Relaxed point defects in RhTaO4 (P2/c)

Each is one defect in a periodic cell, named by the atoms that it adds and removes. Nearby atoms may have rearranged, and its site needn't be the most stable one. Unless it was free, the lattice is the bulk crystal's, which may come from another functional.

O in place of one Rh atom (O65Rh15Ta16, charge -2, atomic moments summing to 0.9 μB), loosely relaxed in r2SCAN:
96
Lattice="9.2407 -5.7001 0.0691 -9.2407 -5.7001 -0.0691 -0.0395 -5.7001 -10.1314" pbc="T T T"
Rh -2.405 -8.585 -10.14
Ta 4.514 -11.443 -10.027
O 1.758 -14.649 -9.463
O -3.624 -9.945 -9.364
O 5.632 -9.915 -9.359
O 0.887 -9.794 -9.417
O -3.359 -12.712 -9.31
O 1.232 -12.412 -9.261
O 1.238 -6.948 -9.267
O 0.96 -15.676 -9.205
O 5.882 -12.683 -9.21
O -5.725 -11.322 -8.488
O -1.168 -11.297 -8.489
O -1.084 -5.656 -8.493
O -1.175 -14.133 -8.427
O 3.473 -11.311 -8.399
O -1.241 -8.417 -8.428
O 3.412 -8.408 -8.386
O -5.569 -8.322 -8.314
Ta 2.279 -12.934 -7.778
Ta -2.298 -12.757 -7.656
Rh -4.577 -9.823 -7.582
Rh -0.04 -9.82 -7.615
Rh 4.62 -9.819 -7.588
Ta -2.339 -7.026 -7.598
Ta 2.298 -7.047 -7.584
Rh -0.057 -15.565 -7.545
O 1.184 -14.169 -6.761
O -3.526 -11.382 -6.76
O 1.08 -11.366 -6.776
O -3.404 -8.428 -6.787
O 1.167 -8.423 -6.813
O 5.82 -8.429 -6.774
O 5.688 -11.337 -6.712
O 1.06 -5.652 -6.703
O -1.276 -12.696 -5.959
O 3.228 -12.678 -5.928
O -1.286 -6.99 -5.931
O 3.32 -6.968 -5.912
O -5.636 -9.886 -5.836
O -1.025 -9.899 -5.81
O 3.606 -9.898 -5.826
O -1.05 -4.237 -5.793
Ta -4.613 -11.393 -5.118
Ta 0.073 -11.36 -5.146
Rh 2.307 -8.554 -5.076
Rh -6.953 -8.546 -5.102
Rh -2.31 -8.54 -5.066
Ta 4.482 -11.455 -5.048
Rh 6.919 -8.553 -5.032
Ta -0.013 -5.71 -5.011
O -3.631 -7.188 -4.361
O 0.98 -12.892 -4.288
O 1.004 -7.215 -4.329
O 5.644 -7.184 -4.324
O -3.339 -10.101 -4.228
O 1.341 -10.138 -4.228
O 5.852 -10.111 -4.193
O 1.278 -4.416 -4.182
O -1.08 -11.459 -3.417
O -5.806 -8.662 -3.38
O 3.434 -8.646 -3.355
O -5.722 -5.764 -3.449
O -1.137 -5.739 -3.402
O 3.536 -5.735 -3.376
O -1.201 -2.965 -3.364
O -1.204 -8.684 -3.345
Ta -2.319 -10.091 -2.55
Rh -4.606 -7.266 -2.571
Rh -0.04 -7.27 -2.57
Ta -2.38 -4.325 -2.605
Rh -0.01 -1.572 -2.553
Rh 4.649 -7.235 -2.541
Ta 2.33 -4.336 -2.501
Ta 2.303 -9.908 -2.424
O -3.418 -8.685 -1.757
O 1.088 -8.689 -1.849
O 1.11 -11.467 -1.661
O 5.779 -8.67 -1.691
O -3.48 -5.784 -1.708
O 1.061 -5.725 -1.725
O 1.193 -2.963 -1.726
O 5.735 -5.751 -1.634
O -5.812 -4.482 -0.994
O -1.233 -10.12 -0.857
O -1.343 -4.388 -0.906
O -5.609 -7.215 -0.785
O -1.017 -7.178 -0.779
O 3.684 -7.095 -0.813
O 3.318 -4.388 -0.81
O -1.096 -1.564 -0.795
Ta -4.647 -5.676 -0.079
Ta -0.085 -0.16 -0.129
Rh -2.293 -8.561 -0.024
Ta -0.003 -5.665 -0.045
Rh 2.306 -2.821 0.018

O in place of one Ta atom (O65Rh16Ta15, charge +1), loosely relaxed in r2SCAN:
96
Lattice="9.2407 -5.7001 0.0691 -9.2407 -5.7001 -0.0691 -0.0395 -5.7001 -10.1314" pbc="T T T"
Rh -2.336 -14.25 -10.126
Ta 0.049 -11.507 -10.086
Ta -0.02 -5.724 -10.111
Rh 2.327 -14.273 -10.005
Ta 4.487 -11.424 -9.987
O 1.197 -12.794 -9.474
O 0.994 -15.612 -9.35
O -3.641 -9.914 -9.41
O 0.985 -9.898 -9.368
O -3.349 -12.702 -9.266
O 5.63 -9.913 -9.311
O 1.264 -6.995 -9.258
O 5.874 -12.704 -9.234
O -5.749 -11.313 -8.514
O -1.092 -5.611 -8.453
O -1.206 -14.091 -8.392
O -1.099 -11.325 -8.449
O 3.55 -11.196 -8.424
O -5.925 -8.491 -8.439
O -1.255 -8.431 -8.442
O 3.406 -8.382 -8.396
Rh -4.721 -9.749 -7.714
Rh 0.044 -15.46 -7.552
Rh -0.033 -9.773 -7.631
Rh 4.61 -9.77 -7.56
Ta -2.367 -7.011 -7.608
Ta -2.315 -12.692 -7.546
Ta 2.295 -7.028 -7.55
O 1.679 -12.062 -7.271
O 1.346 -14.296 -6.85
O -3.569 -11.293 -6.774
O -3.457 -8.397 -6.832
O 1.157 -8.387 -6.786
O 5.709 -11.298 -6.724
O 1.008 -11.12 -6.673
O 5.811 -8.387 -6.729
O 1.048 -5.633 -6.736
O -1.251 -12.661 -5.905
O -5.622 -9.911 -5.906
O -1.292 -7.012 -5.944
O 3.331 -6.989 -5.889
O -1.002 -9.925 -5.829
O 3.569 -9.89 -5.826
O -5.859 -7.086 -5.829
O -0.999 -4.213 -5.83
Rh -6.971 -8.564 -5.241
Ta 4.51 -11.482 -5.12
Ta -4.603 -11.392 -5.053
Rh -2.328 -8.557 -5.067
Rh 2.293 -8.556 -5.058
Rh 6.937 -8.566 -5.01
Ta -0.032 -5.731 -5.017
Ta -0.116 -11.373 -4.812
O 1.004 -12.9 -4.371
O -3.588 -7.199 -4.314
O 1.016 -7.218 -4.294
O 5.643 -7.196 -4.274
O -3.33 -10.105 -4.199
O 1.268 -10.102 -4.165
O -3.335 -4.436 -4.241
O 1.279 -4.429 -4.235
O -5.894 -8.662 -3.447
O -1.116 -5.82 -3.401
O 3.517 -5.761 -3.371
O -5.715 -5.74 -3.428
O -1.182 -3.016 -3.355
O -1.205 -11.51 -3.282
O -1.238 -8.734 -3.343
O 3.422 -8.691 -3.343
Rh -4.66 -7.278 -2.607
Ta 2.354 -10.049 -2.466
Rh -0.014 -7.325 -2.526
Rh 4.612 -7.286 -2.502
Ta -2.333 -4.358 -2.548
Ta 2.271 -4.355 -2.512
Rh -0.008 -1.602 -2.532
Ta -2.43 -10.039 -2.405
O 1.075 -11.465 -1.672
O 1.239 -8.674 -1.675
O 5.81 -8.68 -1.685
O -3.501 -8.65 -1.699
O -3.56 -5.798 -1.714
O 1.056 -5.759 -1.736
O 1.171 -2.984 -1.712
O 5.677 -5.775 -1.646
O -5.868 -4.426 -0.875
O -1.3 -4.45 -0.884
O 3.339 -4.406 -0.865
O -1.261 -10.101 -0.842
O -5.659 -7.193 -0.818
O -1.082 -7.183 -0.816
O -0.996 -1.511 -0.764
O 3.603 -7.21 -0.726
Ta -4.585 -5.768 -0.033
Rh -2.301 -2.872 -0.028
Rh 2.309 -2.859 0.013

O in place of one Ta atom (O65Rh16Ta15, charge -1), loosely relaxed in r2SCAN:
96
Lattice="9.2407 -5.7001 0.0691 -9.2407 -5.7001 -0.0691 -0.0395 -5.7001 -10.1314" pbc="T T T"
Ta -4.712 -11.412 -10.152
Rh -2.384 -14.254 -10.142
Rh 2.177 -14.292 -10.046
O -3.622 -9.907 -9.374
O 0.972 -9.928 -9.363
O -3.398 -12.661 -9.259
O 5.841 -12.738 -9.263
O 5.548 -9.931 -9.343
O 1.287 -7.084 -9.284
O 1.197 -12.699 -9.237
O 1.176 -15.591 -9.105
O -5.697 -11.305 -8.46
O -1.102 -11.311 -8.465
O -1.213 -8.402 -8.47
O -1.181 -14.094 -8.428
O 3.519 -11.306 -8.445
O -5.809 -8.384 -8.444
O 3.4 -8.41 -8.378
O -1.232 -5.411 -8.098
Ta 2.208 -7.019 -7.691
Ta -2.236 -6.907 -7.738
Rh 0.037 -15.454 -7.618
Ta -2.312 -12.745 -7.639
Ta 2.334 -12.688 -7.638
Rh -4.588 -9.764 -7.606
Rh -0.023 -9.786 -7.594
Rh 4.586 -9.798 -7.557
O 1.2 -14.049 -6.769
O -3.497 -11.294 -6.764
O 1.171 -8.38 -6.751
O 5.815 -8.403 -6.751
O -3.415 -8.335 -6.79
O 5.646 -11.352 -6.716
O 1.102 -11.289 -6.744
O 1.078 -5.603 -6.722
O -1.298 -12.658 -5.93
O 3.269 -12.671 -5.887
O -5.651 -9.875 -5.851
O -1.341 -7.007 -5.922
O 3.323 -6.97 -5.894
O -1.05 -9.88 -5.811
O 3.575 -9.878 -5.775
O -0.984 -4.163 -5.789
Ta -4.642 -11.406 -5.16
Ta 4.588 -11.403 -5.09
Ta 0.007 -11.341 -5.11
Rh -6.961 -8.544 -5.112
Rh -2.354 -8.543 -5.07
Ta -0.047 -5.738 -5.112
Rh 2.311 -8.511 -5.025
Rh 6.922 -8.531 -5.008
O 0.981 -12.881 -4.299
O -3.646 -7.176 -4.326
O 0.994 -7.177 -4.277
O 5.597 -7.196 -4.256
O -3.377 -10.116 -4.222
O 1.285 -10.07 -4.197
O 5.898 -10.11 -4.205
O 1.26 -4.43 -4.205
O -1.049 -11.489 -3.402
O -5.819 -8.665 -3.376
O -1.171 -8.674 -3.354
O -1.086 -5.8 -3.385
O 3.534 -5.787 -3.365
O -5.644 -5.727 -3.415
O 3.353 -8.675 -3.312
O -1.241 -3.003 -3.321
Ta -2.226 -10.061 -2.559
Rh -4.609 -7.289 -2.55
Ta -2.353 -4.403 -2.602
Ta 2.333 -4.36 -2.576
Rh 0.01 -7.298 -2.493
Rh 4.571 -7.332 -2.502
Rh 0.015 -1.637 -2.544
Ta 2.227 -10.231 -2.447
O 1.211 -11.628 -1.91
O 5.744 -8.768 -1.681
O -3.436 -8.716 -1.749
O -3.52 -5.791 -1.669
O 1.109 -5.78 -1.652
O 5.768 -5.841 -1.651
O 1.183 -3.037 -1.715
O 1.201 -8.687 -1.637
O -1.344 -9.989 -0.883
O 3.348 -4.467 -0.877
O -1.303 -4.431 -0.894
O -1.059 -1.638 -0.883
O -5.614 -7.223 -0.766
O -5.933 -4.409 -0.845
O -1.05 -7.197 -0.741
O 3.552 -7.238 -0.704
Ta 4.648 -5.738 -0.078
O -0.84 -0.624 -0.114
Ta -0.017 -5.693 -0.046
Rh -2.344 -2.904 -0.044
Rh 2.329 -2.893 0.016

O in place of one Ta atom (O65Rh16Ta15, charge -3), loosely relaxed in r2SCAN:
96
Lattice="9.2407 -5.7001 0.0691 -9.2407 -5.7001 -0.0691 -0.0395 -5.7001 -10.1314" pbc="T T T"
Ta 0.026 -11.477 -10.091
Rh 2.244 -8.556 -10.102
Ta 4.451 -11.399 -10.029
O 1.17 -12.773 -9.568
O 0.959 -15.637 -9.379
O -3.703 -9.912 -9.386
O 0.954 -9.899 -9.358
O -3.395 -12.705 -9.278
O 5.606 -9.926 -9.337
O 1.216 -6.989 -9.261
O 5.815 -12.72 -9.223
O -5.728 -11.344 -8.487
O -6.017 -8.552 -8.479
O -1.101 -5.618 -8.455
O -1.179 -14.106 -8.42
O -1.142 -11.309 -8.442
O 3.554 -11.24 -8.438
O -1.255 -8.416 -8.426
O 3.414 -8.426 -8.372
Ta -2.368 -7.038 -7.663
Rh 0.041 -15.499 -7.59
O 2.486 -13.467 -7.594
Ta -2.293 -12.754 -7.64
Rh -4.678 -9.819 -7.607
Rh -0.044 -9.8 -7.588
Rh 4.627 -9.8 -7.558
Ta 2.284 -7.061 -7.629
O -3.539 -11.309 -6.76
O -3.482 -8.381 -6.794
O 1.162 -8.399 -6.775
O 1.232 -14.151 -6.728
O 5.735 -11.31 -6.714
O 1.079 -11.243 -6.737
O 5.824 -8.386 -6.715
O 1.095 -5.632 -6.736
O -1.311 -7.004 -5.958
O -1.293 -12.687 -5.946
O 3.308 -6.981 -5.915
O -5.674 -9.903 -5.824
O -1.051 -9.906 -5.799
O 3.6 -9.868 -5.773
O -1.012 -4.191 -5.821
O -5.885 -7.015 -5.613
Ta 0.092 -11.396 -5.211
Ta 4.548 -11.442 -5.105
Rh -6.954 -8.544 -5.076
Rh -2.34 -8.536 -5.058
Ta -0.043 -5.731 -5.095
Ta 4.593 -5.71 -5.054
Rh 2.296 -8.537 -5.047
Rh 6.931 -8.532 -4.996
O 0.973 -12.878 -4.26
O 0.981 -7.192 -4.311
O 5.63 -7.168 -4.267
O -3.391 -10.088 -4.234
O 1.284 -10.107 -4.187
O -3.523 -7.107 -4.247
O 1.238 -4.436 -4.215
O 5.895 -10.084 -4.143
O -1.098 -11.457 -3.366
O -1.107 -5.741 -3.429
O 3.52 -5.743 -3.367
O -5.813 -8.65 -3.344
O -1.214 -8.683 -3.335
O 3.427 -8.638 -3.311
O -5.648 -5.692 -3.345
O -1.177 -2.946 -3.334
Ta -2.325 -10.121 -2.594
Ta -2.299 -4.313 -2.566
Ta 2.261 -4.328 -2.554
Ta 2.35 -10.031 -2.544
Rh -4.594 -7.264 -2.543
Rh -0.044 -7.26 -2.539
Rh 4.623 -7.247 -2.494
Rh -0.015 -1.546 -2.511
O 1.154 -8.678 -1.763
O 1.11 -11.449 -1.655
O -3.433 -8.706 -1.734
O 5.788 -8.671 -1.687
O -3.492 -5.756 -1.681
O 1.04 -5.704 -1.736
O 1.177 -2.963 -1.702
O 5.717 -5.755 -1.632
O -1.291 -10.095 -0.872
O -5.904 -4.451 -0.901
O -1.303 -4.402 -0.886
O 3.291 -4.406 -0.856
O -5.655 -7.213 -0.763
O -1.136 -7.124 -0.826
O 3.582 -7.207 -0.746
O -1.063 -1.501 -0.733
Ta -0.04 -11.4 -0.063
Ta -4.609 -5.732 -0.088
Rh 2.256 -8.582 -0.048
Rh -2.321 -8.549 -0.027
Rh -2.345 -2.867 -0.021

O in place of one Ta atom (O65Rh16Ta15, charge -5), loosely relaxed in r2SCAN:
96
Lattice="9.2407 -5.7001 0.0691 -9.2407 -5.7001 -0.0691 -0.0395 -5.7001 -10.1314" pbc="T T T"
Ta -4.709 -11.442 -10.154
Rh -2.388 -14.251 -10.122
Rh 2.308 -8.634 -10.107
Rh 2.212 -14.303 -10.007
O -1.135 -6.405 -9.876
O 0.987 -9.976 -9.353
O 5.699 -12.842 -9.284
O -3.633 -10.012 -9.339
O 5.566 -9.971 -9.327
O 1.343 -7.102 -9.292
O 1.077 -15.651 -9.182
O -3.414 -12.699 -9.227
O 1.189 -12.717 -9.244
O -5.671 -11.334 -8.45
O -1.084 -11.348 -8.478
O -1.158 -8.519 -8.493
O -1.137 -14.093 -8.391
O 3.517 -11.308 -8.45
O -5.773 -8.435 -8.416
O 3.414 -8.43 -8.367
Ta -2.115 -6.903 -7.997
O -1.237 -5.32 -8.001
Ta 2.355 -12.732 -7.688
Ta 2.216 -7.022 -7.686
Ta -2.292 -12.78 -7.643
Rh -4.562 -9.791 -7.578
Rh -0.007 -9.846 -7.587
Rh 4.601 -9.829 -7.557
Rh 0.085 -15.431 -7.535
O -3.356 -8.333 -6.875
O 5.664 -11.402 -6.763
O 1.163 -8.39 -6.775
O 1.274 -14.029 -6.728
O -3.455 -11.315 -6.75
O 1.151 -11.325 -6.728
O 5.828 -8.425 -6.739
O 1.149 -5.6 -6.706
O -1.31 -7.01 -6.031
O 3.288 -12.671 -5.9
O -1.283 -12.65 -5.925
O 3.354 -6.954 -5.904
O -1.038 -9.884 -5.811
O 3.581 -9.865 -5.764
O -5.654 -9.838 -5.819
O -1.02 -4.129 -5.698
Ta -4.621 -11.351 -5.163
Ta -0.096 -5.722 -5.19
Ta 4.61 -11.396 -5.145
Ta 0.049 -11.347 -5.11
Rh -6.947 -8.507 -5.07
Rh -2.342 -8.513 -5.143
Rh 2.299 -8.491 -5.038
Rh 6.907 -8.502 -4.975
O 0.968 -12.862 -4.264
O -3.377 -10.061 -4.252
O -3.634 -7.15 -4.338
O 0.963 -7.149 -4.278
O 1.296 -10.058 -4.207
O 5.905 -10.105 -4.208
O 5.581 -7.157 -4.248
O 1.244 -4.408 -4.202
O -1.046 -11.462 -3.409
O -1.199 -8.642 -3.396
O -1.093 -5.781 -3.418
O -5.623 -5.723 -3.434
O 3.526 -5.746 -3.382
O 3.366 -8.684 -3.324
O -5.805 -8.637 -3.337
O -1.269 -2.948 -3.266
Ta -2.355 -4.373 -2.6
Ta 2.305 -4.322 -2.58
Ta -2.189 -10.064 -2.546
Rh -4.588 -7.272 -2.547
Rh -0.01 -7.283 -2.515
Rh 4.555 -7.291 -2.516
Rh -0.017 -1.583 -2.455
Ta 2.224 -10.168 -2.414
O 1.211 -11.583 -1.891
O 5.69 -8.775 -1.705
O -3.426 -8.708 -1.728
O 1.152 -8.721 -1.651
O 1.125 -5.779 -1.669
O 5.724 -5.778 -1.695
O 1.168 -3.022 -1.685
O -3.485 -5.785 -1.646
O -1.328 -9.937 -0.938
O 3.341 -4.485 -0.893
O -1.269 -4.447 -0.919
O -1.355 -1.513 -0.917
O -5.616 -7.259 -0.765
O -5.901 -4.425 -0.836
O -1.074 -7.198 -0.728
O 3.525 -7.2 -0.738
Ta 4.65 -5.77 -0.103
Ta -0.004 -5.722 -0.076
Rh -2.375 -2.972 -0.064

O in place of one Ta atom (O65Rh16Ta15, charge -2, atomic moments summing to 0.8 μB), loosely relaxed in r2SCAN:
96
Lattice="9.2407 -5.7001 0.0691 -9.2407 -5.7001 -0.0691 -0.0395 -5.7001 -10.1314" pbc="T T T"
Ta -4.704 -11.402 -10.158
Rh -2.397 -14.218 -10.132
Rh 2.21 -14.281 -10.031
O -3.663 -9.93 -9.36
O 0.977 -9.933 -9.358
O 5.822 -12.744 -9.26
O 5.554 -9.922 -9.336
O 1.309 -7.096 -9.27
O 1.122 -15.598 -9.168
O 1.207 -12.694 -9.238
O -3.418 -12.647 -9.241
O -5.714 -11.295 -8.459
O -1.091 -11.306 -8.465
O -1.209 -8.424 -8.451
O -1.167 -14.086 -8.418
O 3.517 -11.303 -8.443
O -5.796 -8.387 -8.429
O 3.401 -8.415 -8.37
O -1.232 -5.42 -8.098
Ta -2.222 -6.904 -7.768
Ta 2.227 -7.003 -7.69
Rh 0.043 -15.454 -7.614
Ta -2.303 -12.749 -7.647
Ta 2.329 -12.695 -7.637
Rh -4.597 -9.775 -7.585
Rh -0.012 -9.79 -7.581
Rh 4.589 -9.8 -7.552
O 1.226 -14.055 -6.775
O -3.491 -11.3 -6.762
O -3.407 -8.363 -6.795
O 5.816 -8.402 -6.753
O 5.644 -11.366 -6.71
O 1.111 -11.293 -6.733
O 1.205 -8.399 -6.727
O 1.084 -5.611 -6.72
O -1.296 -12.658 -5.931
O 3.284 -12.673 -5.886
O -1.33 -7.015 -5.932
O 3.336 -6.974 -5.883
O -5.657 -9.88 -5.838
O -1.045 -9.884 -5.815
O 3.575 -9.876 -5.774
O -0.996 -4.168 -5.785
Ta -4.623 -11.38 -5.157
Ta 0.012 -11.357 -5.095
Ta 4.588 -11.411 -5.073
Rh -6.948 -8.541 -5.108
Rh -2.354 -8.546 -5.088
Ta -0.067 -5.728 -5.122
Rh 2.314 -8.507 -5.015
Rh 6.916 -8.531 -5.011
O 0.998 -12.878 -4.337
O -3.636 -7.177 -4.328
O 0.996 -7.179 -4.278
O 5.605 -7.196 -4.255
O -3.381 -10.102 -4.229
O 1.289 -10.067 -4.19
O 5.893 -10.105 -4.197
O 1.257 -4.432 -4.206
O -1.061 -11.481 -3.407
O -5.813 -8.661 -3.373
O -1.197 -8.671 -3.374
O -1.096 -5.791 -3.397
O 3.536 -5.785 -3.372
O -5.649 -5.699 -3.415
O 3.328 -8.631 -3.331
O -1.244 -2.996 -3.332
Ta -2.347 -4.382 -2.59
Ta 2.328 -4.35 -2.574
Rh 0.017 -1.64 -2.572
Ta -2.214 -10.07 -2.525
Rh -4.609 -7.281 -2.549
Rh -0.008 -7.299 -2.511
Rh 4.562 -7.331 -2.528
Ta 2.182 -10.228 -2.407
O 1.202 -11.643 -1.911
O 5.735 -8.759 -1.694
O -3.442 -8.704 -1.741
O 1.179 -8.701 -1.659
O -3.518 -5.782 -1.667
O 1.11 -5.787 -1.662
O 5.733 -5.847 -1.66
O 1.185 -3.044 -1.718
O -1.352 -9.947 -0.899
O 3.35 -4.471 -0.882
O -5.927 -4.402 -0.853
O -1.298 -4.44 -0.894
O -1.064 -1.673 -0.896
O -5.616 -7.226 -0.765
O -1.057 -7.178 -0.743
O 3.563 -7.213 -0.725
Ta -0.005 -5.693 -0.055
Ta 4.652 -5.73 -0.055
O -0.827 -0.689 -0.076
Rh -2.354 -2.93 -0.034
Rh 2.339 -2.903 0.016

O in place of one Ta atom (O65Rh16Ta15, charge -4, atomic moments summing to 0.9 μB), loosely relaxed in r2SCAN:
96
Lattice="9.2407 -5.7001 0.0691 -9.2407 -5.7001 -0.0691 -0.0395 -5.7001 -10.1314" pbc="T T T"
Ta -4.72 -11.438 -10.159
Rh -2.392 -14.247 -10.129
Rh 2.304 -8.628 -10.106
Rh 2.201 -14.294 -10.029
O -1.135 -6.392 -9.899
O 0.983 -9.967 -9.351
O 5.703 -12.835 -9.28
O -3.646 -9.998 -9.345
O 5.564 -9.973 -9.335
O 1.336 -7.095 -9.284
O -3.422 -12.692 -9.234
O 1.199 -12.711 -9.238
O 1.142 -15.626 -9.131
O -5.686 -11.322 -8.453
O -1.086 -11.344 -8.474
O -1.174 -8.509 -8.487
O -1.143 -14.084 -8.405
O 3.519 -11.305 -8.447
O -5.79 -8.418 -8.423
O 3.414 -8.43 -8.367
Ta -2.131 -6.905 -7.974
O -1.233 -5.322 -8.021
Ta 2.356 -12.709 -7.668
Ta 2.221 -7.033 -7.68
Rh 0.076 -15.424 -7.563
Ta -2.304 -12.765 -7.649
Rh -4.573 -9.782 -7.584
Rh -0.012 -9.839 -7.587
Rh 4.606 -9.826 -7.559
O -3.366 -8.327 -6.869
O 5.67 -11.396 -6.763
O -3.467 -11.308 -6.754
O 1.16 -8.391 -6.769
O 1.254 -14.023 -6.735
O 1.143 -11.313 -6.727
O 5.836 -8.424 -6.743
O 1.121 -5.599 -6.709
O -1.317 -7.01 -6.026
O 3.285 -12.668 -5.893
O -1.289 -12.65 -5.929
O 3.349 -6.95 -5.901
O -1.044 -9.885 -5.811
O 3.588 -9.867 -5.766
O -5.653 -9.843 -5.82
O -0.995 -4.137 -5.725
Ta -4.62 -11.354 -5.154
Ta -0.09 -5.746 -5.17
Ta 4.619 -11.395 -5.142
Ta 0.032 -11.349 -5.11
Rh -6.954 -8.514 -5.075
Rh -2.346 -8.516 -5.139
Rh 2.307 -8.497 -5.038
Rh 6.919 -8.508 -4.984
O 0.963 -12.868 -4.265
O -3.635 -7.153 -4.336
O 0.97 -7.159 -4.277
O -3.371 -10.068 -4.245
O 1.292 -10.06 -4.212
O 5.915 -10.107 -4.211
O 5.591 -7.169 -4.25
O 1.246 -4.417 -4.203
O -1.046 -11.466 -3.404
O -1.196 -8.646 -3.394
O -1.094 -5.787 -3.411
O 3.531 -5.755 -3.375
O -5.622 -5.726 -3.435
O 3.376 -8.688 -3.327
O -5.808 -8.644 -3.346
O -1.264 -2.955 -3.274
Ta -2.354 -4.377 -2.6
Ta 2.306 -4.328 -2.582
Ta -2.187 -10.061 -2.538
Rh -4.592 -7.276 -2.55
Rh -0.006 -7.287 -2.511
Rh 4.562 -7.302 -2.512
Rh -0.007 -1.588 -2.469
Ta 2.232 -10.182 -2.442
O 1.21 -11.582 -1.896
O 5.698 -8.779 -1.695
O -3.429 -8.71 -1.73
O -3.496 -5.785 -1.65
O 1.122 -5.781 -1.665
O 5.74 -5.794 -1.683
O 1.172 -3.023 -1.689
O 1.166 -8.718 -1.65
O -1.315 -9.932 -0.929
O 3.339 -4.487 -0.888
O -1.28 -4.448 -0.911
O -1.295 -1.556 -0.888
O -5.622 -7.254 -0.768
O -5.915 -4.417 -0.842
O -1.069 -7.197 -0.729
O 3.516 -7.217 -0.737
Ta 4.648 -5.764 -0.105
Ta -0.005 -5.715 -0.071
Rh -2.38 -2.972 -0.052

O in place of one Ta atom (O65Rh16Ta15, charge -6, atomic moments summing to 1 μB), loosely relaxed in r2SCAN:
96
Lattice="9.2407 -5.7001 0.0691 -9.2407 -5.7001 -0.0691 -0.0395 -5.7001 -10.1314" pbc="T T T"
Rh -2.378 -14.247 -10.122
Ta -4.7 -11.44 -10.142
Rh 2.299 -8.616 -10.105
Rh 2.227 -14.308 -10.01
O -1.166 -6.416 -9.905
O -3.621 -10.013 -9.354
O 1.003 -9.971 -9.343
O 5.552 -9.935 -9.342
O 1.322 -7.084 -9.287
O 1.083 -15.656 -9.188
O -3.407 -12.701 -9.224
O 1.21 -12.731 -9.232
O 5.645 -12.749 -9.222
O -1.077 -11.349 -8.463
O -1.135 -14.095 -8.397
O -5.679 -11.337 -8.449
O 3.478 -11.275 -8.443
O -1.097 -8.495 -8.429
O -5.761 -8.431 -8.423
O 3.41 -8.412 -8.366
Ta -2.11 -6.924 -8.008
O -1.246 -5.329 -8.01
Ta 2.376 -12.729 -7.675
Ta 2.203 -7.009 -7.686
Ta -2.279 -12.776 -7.639
Rh -4.56 -9.792 -7.583
Rh 0.017 -9.844 -7.557
Rh 4.597 -9.817 -7.557
Rh 0.085 -15.441 -7.541
O -3.356 -8.338 -6.876
O 5.659 -11.39 -6.755
O -3.461 -11.318 -6.754
O 1.176 -8.394 -6.768
O 1.281 -14.041 -6.738
O 1.157 -11.356 -6.711
O 5.834 -8.427 -6.741
O 1.139 -5.605 -6.699
O -5.933 -6.978 -5.964
O -1.32 -7.009 -6.019
O -1.281 -12.655 -5.92
O 3.345 -6.956 -5.896
O -1.031 -9.888 -5.804
O 3.587 -9.865 -5.767
O -5.646 -9.842 -5.832
O -1.015 -4.13 -5.708
Ta -4.625 -11.36 -5.158
Ta -0.122 -5.729 -5.169
Ta 0.055 -11.356 -5.1
Ta 4.635 -11.387 -5.13
Rh -6.94 -8.513 -5.073
Rh -2.341 -8.52 -5.14
Rh 2.297 -8.495 -5.038
Rh 6.909 -8.511 -4.977
O 0.979 -12.868 -4.267
O -3.372 -10.071 -4.26
O -3.636 -7.165 -4.34
O 0.967 -7.151 -4.284
O 5.578 -7.169 -4.269
O -3.312 -4.424 -4.277
O 1.296 -10.065 -4.201
O 1.236 -4.402 -4.199
O -1.059 -11.462 -3.409
O -1.207 -8.645 -3.392
O -1.098 -5.787 -3.427
O -5.634 -5.722 -3.435
O 3.514 -5.715 -3.398
O 3.349 -8.684 -3.331
O -5.815 -8.638 -3.338
O -1.27 -2.949 -3.276
Ta 2.288 -4.326 -2.572
Ta -2.2 -10.065 -2.536
Rh -4.597 -7.274 -2.548
Rh -0.009 -7.283 -2.514
Rh 4.527 -7.283 -2.542
Ta -2.37 -4.342 -2.547
Rh -0.023 -1.584 -2.457
Ta 2.222 -10.172 -2.403
O 1.202 -11.58 -1.88
O 5.616 -8.774 -1.799
O -3.427 -8.701 -1.731
O 1.15 -8.723 -1.655
O 1.157 -5.804 -1.669
O 5.707 -5.765 -1.701
O 1.159 -3.015 -1.678
O -3.489 -5.797 -1.64
O -1.183 -4.521 -0.982
O -1.315 -9.939 -0.942
O 3.328 -4.458 -0.886
O -1.374 -1.522 -0.939
O -5.616 -7.251 -0.771
O 3.524 -7.187 -0.752
O -5.891 -4.431 -0.839
O -1.047 -7.211 -0.724
Ta 4.647 -5.756 -0.09
Ta 0.017 -5.725 -0.064
Rh -2.375 -2.986 -0.093
